Relaxed structures: I41/amd ThCl4(001) on Fd-3m Si(100)

2 cells of ThCl4(001) on 9 of Si(100), with [110] along [011]; the film is strained by −4.2% and −4.2% in the plane and +3.9% along its normal. The learned potential PET-MAD placed the film on the substrate, for up to three pairs of terminations. DFT then relaxed up to 6 Å on each side of the interface, with the rest of the substrate held and the rest of the film rigid, and the same atoms of each slab alone.

The interface (80 Cl, 18 H, 153 Si and 20 Th atoms), relaxed in r2SCAN+rVV10:
271
Lattice="11.5209 0 0 0 11.5209 0 0 0 57.6" pbc="T T F"
H 1.923 1.66 7.097
H 5.763 1.66 7.097
H 9.603 1.66 7.097
H 1.923 5.5 7.097
H 5.763 5.5 7.097
H 9.603 5.5 7.097
H 1.923 9.34 7.097
H 5.763 9.34 7.097
H 9.603 9.34 7.097
H 1.915 3.691 8.247
H 5.755 3.691 8.247
H 9.595 3.691 8.247
H 1.915 7.531 8.247
H 5.755 7.531 8.247
H 9.595 7.531 8.247
H 1.915 11.371 8.247
H 5.755 11.371 8.247
H 9.595 11.371 8.247
Si 1.92 2.223 8.471
Si 5.76 2.223 8.471
Si 9.6 2.223 8.471
Si 1.92 6.063 8.471
Si 5.76 6.063 8.471
Si 9.6 6.063 8.471
Si 1.92 9.904 8.471
Si 5.76 9.904 8.471
Si 9.6 9.904 8.471
Si 3.839 1.896 9.762
Si 7.679 1.896 9.762
Si 11.52 1.896 9.762
Si 3.839 5.736 9.762
Si 7.679 5.736 9.762
Si 11.52 5.736 9.762
Si 3.839 9.576 9.762
Si 7.679 9.576 9.762
Si 11.52 9.576 9.762
Si 0 3.818 11.119
Si 3.841 3.818 11.119
Si 7.681 3.818 11.119
Si 0 7.658 11.119
Si 3.841 7.658 11.119
Si 7.681 7.658 11.119
Si 0 11.498 11.119
Si 3.841 11.498 11.119
Si 7.681 11.498 11.119
Si 1.92 0.002 12.475
Si 5.76 0.002 12.475
Si 9.6 0.002 12.475
Si 1.92 3.842 12.475
Si 5.76 3.842 12.475
Si 9.6 3.842 12.475
Si 1.92 7.683 12.475
Si 5.76 7.683 12.475
Si 9.6 7.683 12.475
Si 1.92 1.92 13.829
Si 5.76 1.92 13.829
Si 9.601 1.92 13.829
Si 1.92 5.76 13.829
Si 5.76 5.76 13.829
Si 9.601 5.76 13.829
Si 1.92 9.601 13.829
Si 5.76 9.601 13.829
Si 9.601 9.601 13.829
Si 0 1.92 15.187
Si 3.84 1.92 15.187
Si 7.681 1.92 15.187
Si 0 5.76 15.187
Si 3.84 5.76 15.187
Si 7.681 5.76 15.187
Si 0 9.601 15.187
Si 3.84 9.601 15.187
Si 7.681 9.601 15.187
Si 0 0 16.545
Si 3.84 0 16.545
Si 7.681 0 16.545
Si 0 3.84 16.545
Si 3.84 3.84 16.545
Si 7.681 3.84 16.545
Si 0 7.681 16.545
Si 3.84 7.681 16.545
Si 7.681 7.681 16.545
Si 1.92 0 17.902
Si 5.76 0 17.902
Si 9.601 0 17.902
Si 1.92 3.84 17.902
Si 5.76 3.84 17.902
Si 9.601 3.84 17.902
Si 1.92 7.681 17.902
Si 5.76 7.681 17.902
Si 9.601 7.681 17.902
Si 1.92 1.92 19.26
Si 5.76 1.92 19.26
Si 9.601 1.92 19.26
Si 1.92 5.76 19.26
Si 5.76 5.76 19.26
Si 9.601 5.76 19.26
Si 1.92 9.601 19.26
Si 5.76 9.601 19.26
Si 9.601 9.601 19.26
Si 0 1.92 20.618
Si 3.84 1.92 20.618
Si 7.681 1.92 20.618
Si 0 5.76 20.618
Si 3.84 5.76 20.618
Si 7.681 5.76 20.618
Si 0 9.601 20.618
Si 3.84 9.601 20.618
Si 7.681 9.601 20.618
Si 0 0 21.976
Si 3.84 0 21.976
Si 7.681 0 21.976
Si 0 3.84 21.976
Si 3.84 3.84 21.976
Si 7.681 3.84 21.976
Si 0 7.681 21.976
Si 3.84 7.681 21.976
Si 7.681 7.681 21.976
Si 1.92 0 23.333
Si 5.76 0 23.333
Si 9.601 0 23.333
Si 1.92 3.84 23.333
Si 5.76 3.84 23.333
Si 9.601 3.84 23.333
Si 1.92 7.681 23.333
Si 5.76 7.681 23.333
Si 9.601 7.681 23.333
Si 1.92 1.92 24.691
Si 5.76 1.92 24.691
Si 9.601 1.92 24.691
Si 1.92 5.76 24.691
Si 5.76 5.76 24.691
Si 9.601 5.76 24.691
Si 1.92 9.601 24.691
Si 5.76 9.601 24.691
Si 9.601 9.601 24.691
Si 0.008 1.949 25.989
Si 11.514 5.787 25.98
Si 11.519 9.613 25.994
Si 3.829 1.922 26.098
Si 7.689 1.89 26.062
Si 3.829 5.776 26.089
Si 7.687 5.753 26.067
Si 3.837 9.624 26.126
Si 7.698 9.589 26.072
Si 0.065 0.022 27.294
Si 0.013 3.889 27.3
Si 11.51 7.691 27.333
Si 7.693 3.811 27.401
Si 3.853 0.035 27.54
Si 3.775 3.861 27.459
Si 3.826 7.677 27.503
Si 7.703 7.68 27.466
Si 7.704 11.488 27.471
Si 5.741 3.845 28.737
Si 9.67 3.868 28.694
Si 1.839 0.043 28.797
Si 9.697 0.004 28.755
Si 1.835 3.747 28.828
Si 9.645 7.523 28.841
Si 1.831 7.684 28.811
Si 5.806 0.05 28.937
Si 5.766 7.804 28.869
Si 10.576 9.525 29.567
Si 10.574 1.96 29.741
Si 0.913 5.699 29.696
Si 6.36 5.773 29.915
Si 6.618 2.065 29.995
Si 6.668 9.668 30.044
Si 1.358 9.614 30.081
Si 1.385 1.896 30.22
Si 10.045 5.638 30.253
Cl 4.941 5.29 31.628
Cl 9.648 2.316 31.846
Cl 5.824 2.054 32.105
Cl 3.921 8.2 32.069
Th 7.604 4.256 32.163
Cl 11.226 11.298 32.399
Cl 3.32 0.116 32.692
Cl 0.038 7.689 32.751
Cl 7.667 6.813 33.118
Th 1.772 9.624 33.147
Cl 0.947 3.085 33.847
Cl 2.695 5.604 33.943
Cl 8.401 11.431 33.961
Cl 6.125 9.456 34.07
Th 5.056 6.934 34.372
Cl 5.973 4.358 34.55
Th 10.549 1.398 34.62
Cl 9.059 3.713 34.612
Cl 3.158 8.686 35.397
Cl 0.879 11.136 35.396
Cl 3.489 2.334 35.845
Cl 9.675 8.603 35.77
Cl 5.852 0.593 35.901
Cl 11.428 6.112 35.856
Th 1.89 4.371 36.389
Th 7.566 10.1 36.403
Cl 6.437 7.651 36.742
Cl 4.012 5.883 36.938
Cl 9.368 0.479 37.038
Cl 11.483 2.614 37.025
Cl 6.616 3.266 37.797
Cl 8.675 5.393 37.799
Cl 0.855 9.027 37.797
Cl 2.914 11.153 37.799
Th 4.767 1.448 38.367
Th 10.527 7.208 38.367
Cl 2.964 3.312 38.946
Cl 0.826 5.357 38.939
Cl 8.725 9.072 38.946
Cl 6.586 11.117 38.939
Cl 0.068 0.415 39.737
Cl 9.473 2.488 39.743
Cl 5.828 6.175 39.737
Cl 3.712 8.248 39.743
Th 7.646 4.329 40.317
Th 1.885 10.09 40.317
Cl 3.73 0.393 40.883
Cl 5.801 2.504 40.883
Cl 9.491 6.153 40.883
Cl 0.041 8.264 40.883
Cl 0.855 3.266 41.685
Cl 2.914 5.393 41.686
Cl 6.616 9.027 41.685
Cl 8.675 11.153 41.686
Th 10.527 1.448 42.255
Th 4.767 7.208 42.255
Cl 8.725 3.312 42.834
Cl 6.586 5.357 42.827
Cl 2.964 9.072 42.834
Cl 0.826 11.117 42.827
Cl 5.828 0.415 43.624
Cl 3.712 2.488 43.631
Cl 0.068 6.175 43.624
Cl 9.473 8.248 43.631
Th 1.885 4.329 44.204
Th 7.646 10.09 44.204
Cl 9.491 0.393 44.77
Cl 0.041 2.504 44.771
Cl 3.73 6.153 44.77
Cl 5.801 8.264 44.771
Cl 6.68 3.191 45.563
Cl 8.613 5.48 45.57
Cl 0.92 8.952 45.563
Cl 2.853 11.24 45.57
Th 4.771 1.453 46.173
Th 10.531 7.213 46.173
Cl 3.097 3.456 46.743
Cl 0.683 5.206 46.741
Cl 8.857 9.217 46.743
Cl 6.444 10.966 46.741
Cl 11.455 0.199 47.266
Cl 9.596 2.681 47.264
Cl 5.694 5.959 47.266
Cl 3.836 8.441 47.264
Th 7.654 4.331 48.091
Th 1.893 10.091 48.091
Cl 3.464 0.664 48.657
Cl 6.075 2.244 48.66
Cl 9.225 6.424 48.657
Cl 0.315 8.005 48.66
Th 10.541 1.456 49.554
Th 4.78 7.217 49.554
Cl 0.983 2.971 50.176
Cl 6.743 8.731 50.176
Cl 2.809 5.745 50.251
Cl 8.57 11.506 50.251
Cl 8.985 3.491 50.482
Cl 6.343 5.19 50.489
Cl 3.224 9.252 50.482
Cl 0.583 10.951 50.489

The strained slab of I41/amd ThCl4(001) alone (80 Cl and 20 Th atoms), relaxed in r2SCAN+rVV10:
100
Lattice="11.5209 0 0 0 11.5209 0 0 0 32" pbc="T T F"
Cl 3.336 0.549 6.717
Cl 11.359 0.197 6.873
Cl 9.633 2.803 6.869
Cl 5.663 5.945 6.872
Cl 0.472 8.226 6.93
Cl 3.974 8.58 6.87
Cl 6.067 2.386 7.535
Cl 9.226 6.373 7.453
Th 1.928 10.177 7.702
Th 7.654 4.38 7.844
Cl 1.118 3.07 8.688
Cl 2.689 5.694 8.694
Cl 6.882 8.839 8.716
Cl 8.454 11.436 8.715
Th 10.544 1.495 9.255
Th 4.779 7.277 9.254
Cl 3.183 9.294 10.037
Cl 0.661 11.035 10.042
Cl 8.934 3.472 10.118
Cl 6.402 5.314 10.123
Cl 5.657 0.292 10.637
Cl 3.913 2.718 10.631
Cl 11.407 6.04 10.629
Cl 9.682 8.478 10.636
Th 1.905 4.388 11.19
Th 7.669 10.143 11.2
Cl 9.407 0.544 11.802
Cl 0.211 2.432 11.794
Cl 3.59 6.355 11.791
Cl 5.926 8.232 11.807
Cl 6.633 3.322 12.603
Cl 8.692 5.449 12.604
Cl 0.873 9.083 12.603
Cl 2.932 11.209 12.604
Th 4.784 1.504 13.173
Th 10.544 7.264 13.173
Cl 0.843 5.413 13.745
Cl 6.603 11.174 13.745
Cl 2.981 3.368 13.752
Cl 8.742 9.128 13.752
Cl 0.085 0.47 14.543
Cl 9.49 2.544 14.549
Cl 5.846 6.231 14.543
Cl 3.729 8.304 14.549
Th 7.663 4.385 15.122
Th 1.903 10.146 15.122
Cl 3.748 0.449 15.689
Cl 5.818 2.56 15.689
Cl 9.508 6.209 15.689
Cl 0.058 8.32 15.689
Cl 0.873 3.322 16.491
Cl 2.932 5.449 16.492
Cl 6.633 9.083 16.491
Cl 8.692 11.209 16.492
Th 10.544 1.504 17.061
Th 4.784 7.264 17.061
Cl 8.742 3.368 17.639
Cl 6.603 5.413 17.632
Cl 2.981 9.128 17.639
Cl 0.843 11.174 17.632
Cl 5.846 0.47 18.43
Cl 3.729 2.544 18.436
Cl 0.085 6.231 18.43
Cl 9.49 8.304 18.436
Th 1.903 4.385 19.01
Th 7.663 10.146 19.01
Cl 9.508 0.449 19.576
Cl 0.058 2.56 19.576
Cl 3.748 6.209 19.576
Cl 5.818 8.32 19.576
Cl 6.697 3.247 20.369
Cl 8.63 5.536 20.376
Cl 0.937 9.008 20.369
Cl 2.87 11.296 20.376
Th 4.788 1.509 20.979
Th 10.548 7.269 20.979
Cl 3.114 3.512 21.549
Cl 0.7 5.262 21.547
Cl 8.875 9.273 21.549
Cl 6.461 11.022 21.547
Cl 11.472 0.255 22.072
Cl 9.614 2.737 22.07
Cl 5.711 6.015 22.072
Cl 3.853 8.498 22.07
Th 7.671 4.387 22.897
Th 1.91 10.147 22.897
Cl 3.482 0.72 23.463
Cl 6.092 2.3 23.466
Cl 9.242 6.48 23.463
Cl 0.332 8.061 23.466
Th 10.558 1.512 24.36
Th 4.797 7.273 24.36
Cl 1 3.027 24.982
Cl 6.761 8.787 24.982
Cl 8.587 0.041 25.057
Cl 2.826 5.801 25.057
Cl 9.002 3.547 25.288
Cl 6.36 5.246 25.295
Cl 3.241 9.308 25.288
Cl 0.6 11.007 25.295
